Relaxed point defects in RbCsNb2N4 (Pbca)

Each is one defect in a periodic cell, named by the atoms that it adds and removes. Nearby atoms may have rearranged, and its site needn't be the most stable one. Unless it was free, the lattice is the bulk crystal's, which may come from another functional.

Zr in place of one Nb atom (Cs16N64Nb31Rb16Zr, charge +1), loosely relaxed in r2SCAN:
128
Lattice="12.2177 0 0 0 12.2607 0 0 0 17.2687" pbc="T T T"
N 5.873 9.694 0.144
N 3.354 3.308 0.233
N 9.486 3.459 0.247
N 11.989 9.672 0.163
Rb 4.669 0.043 1.027
Rb 4.575 6.084 1.013
Rb 10.686 6.119 1.023
Rb 10.73 0.037 1.059
Nb 1.698 2.809 1.056
Nb 7.756 3.151 1.097
Nb 7.526 9.325 1.105
Nb 1.453 9.569 1.059
N 1.825 0.775 1.617
N 1.807 11.587 1.619
N 7.165 4.826 1.906
N 8.065 10.947 2.028
N 1.313 4.379 2.218
N 1.393 7.934 2.223
N 7.226 7.918 2.422
N 7.912 1.814 2.497
Cs 10.514 9.2 3.115
Cs 4.773 3.149 3.243
Nb 1.547 6.15 3.168
Nb 7.565 6.188 3.244
Cs 4.413 9.237 3.18
Nb 7.62 0.076 3.333
Cs 10.781 3.172 3.26
Zr 1.41 0.048 3.556
N 9.428 6.042 3.816
N 3.328 6.063 3.889
N 5.75 12.167 3.865
N 11.726 11.958 3.958
N 0.295 6.146 4.643
N 6.379 5.966 4.781
N 8.741 12.195 4.927
N 2.762 0.021 5.021
Nb 10.668 6.274 5.31
Nb 4.549 6.225 5.41
Cs 7.461 9.248 5.426
Nb 4.647 0.128 5.477
Nb 10.608 0.068 5.492
Cs 7.827 3.116 5.533
Cs 1.735 3.192 5.518
Cs 1.325 9.157 5.507
N 4.328 8.009 6.132
N 10.4 8.031 6.076
N 4.991 1.884 6.238
N 11.004 1.864 6.151
N 10.344 4.923 6.67
N 4.09 4.898 6.761
N 5.073 11.023 6.805
N 11.042 11.054 6.901
Nb 10.837 3.24 7.521
Nb 4.718 3.247 7.599
Rb 7.667 6.206 7.576
Nb 4.484 9.328 7.557
Nb 10.563 9.292 7.56
Rb 1.462 6.165 7.653
Rb 7.645 12.221 7.714
Rb 1.493 12.253 7.708
N 0.333 3.513 8.399
N 8.852 9.493 8.44
N 2.751 9.579 8.408
N 6.39 3.636 8.507
N 9.46 2.78 8.82
N 11.942 8.67 8.791
N 3.372 2.657 8.878
N 5.794 8.726 8.863
Rb 10.635 0.048 9.683
Nb 1.65 2.958 9.729
Nb 7.761 3.006 9.743
Rb 4.612 6.108 9.717
Rb 10.666 6.069 9.717
Nb 1.401 9.045 9.707
Nb 7.495 9.033 9.749
Rb 4.555 12.258 9.675
N 1.059 1.282 10.518
N 7.236 1.273 10.459
N 1.977 7.404 10.583
N 8.047 7.372 10.595
N 1.173 10.446 11.036
N 1.809 4.306 11.122
N 7.339 10.446 11.08
N 7.951 4.283 11.2
Cs 4.783 3.028 11.839
Cs 4.387 9.123 11.789
Cs 10.497 9.152 11.793
Nb 7.608 12.213 11.842
Cs 10.889 3.014 11.851
Nb 1.552 6.056 11.922
Nb 1.466 12.184 11.851
Nb 7.661 6.05 11.961
N 3.316 0.09 12.458
N 9.436 0.143 12.496
N 11.916 6.257 12.508
N 5.815 6.252 12.574
N 6.392 0.215 13.336
N 0.25 0.105 13.363
N 2.743 6.232 13.464
N 8.873 6.314 13.47
Nb 4.573 12.179 13.938
Nb 10.718 6.071 14.036
Cs 1.349 9.136 14.04
Cs 7.455 9.16 14.048
Nb 10.641 12.17 14.003
Cs 1.729 3.045 14.084
Cs 7.829 3.004 14.101
Nb 4.586 6.051 14.073
N 4.437 10.38 14.666
N 10.91 4.285 14.781
N 10.373 10.394 14.769
N 4.84 4.288 14.852
N 4.166 1.222 15.324
N 10.284 1.241 15.391
N 11.174 7.374 15.424
N 4.935 7.366 15.482
Rb 1.52 12.225 16.007
Nb 4.504 9.141 16.146
Nb 4.72 2.87 16.173
Nb 10.799 2.946 16.169
Nb 10.603 9.074 16.175
Rb 7.619 12.194 16.207
Rb 7.644 6.129 16.252
Rb 1.576 6.137 16.353
N 6.436 2.586 17.047
N 0.366 2.779 16.965
N 2.731 9.129 16.987
N 8.937 8.787 17.132
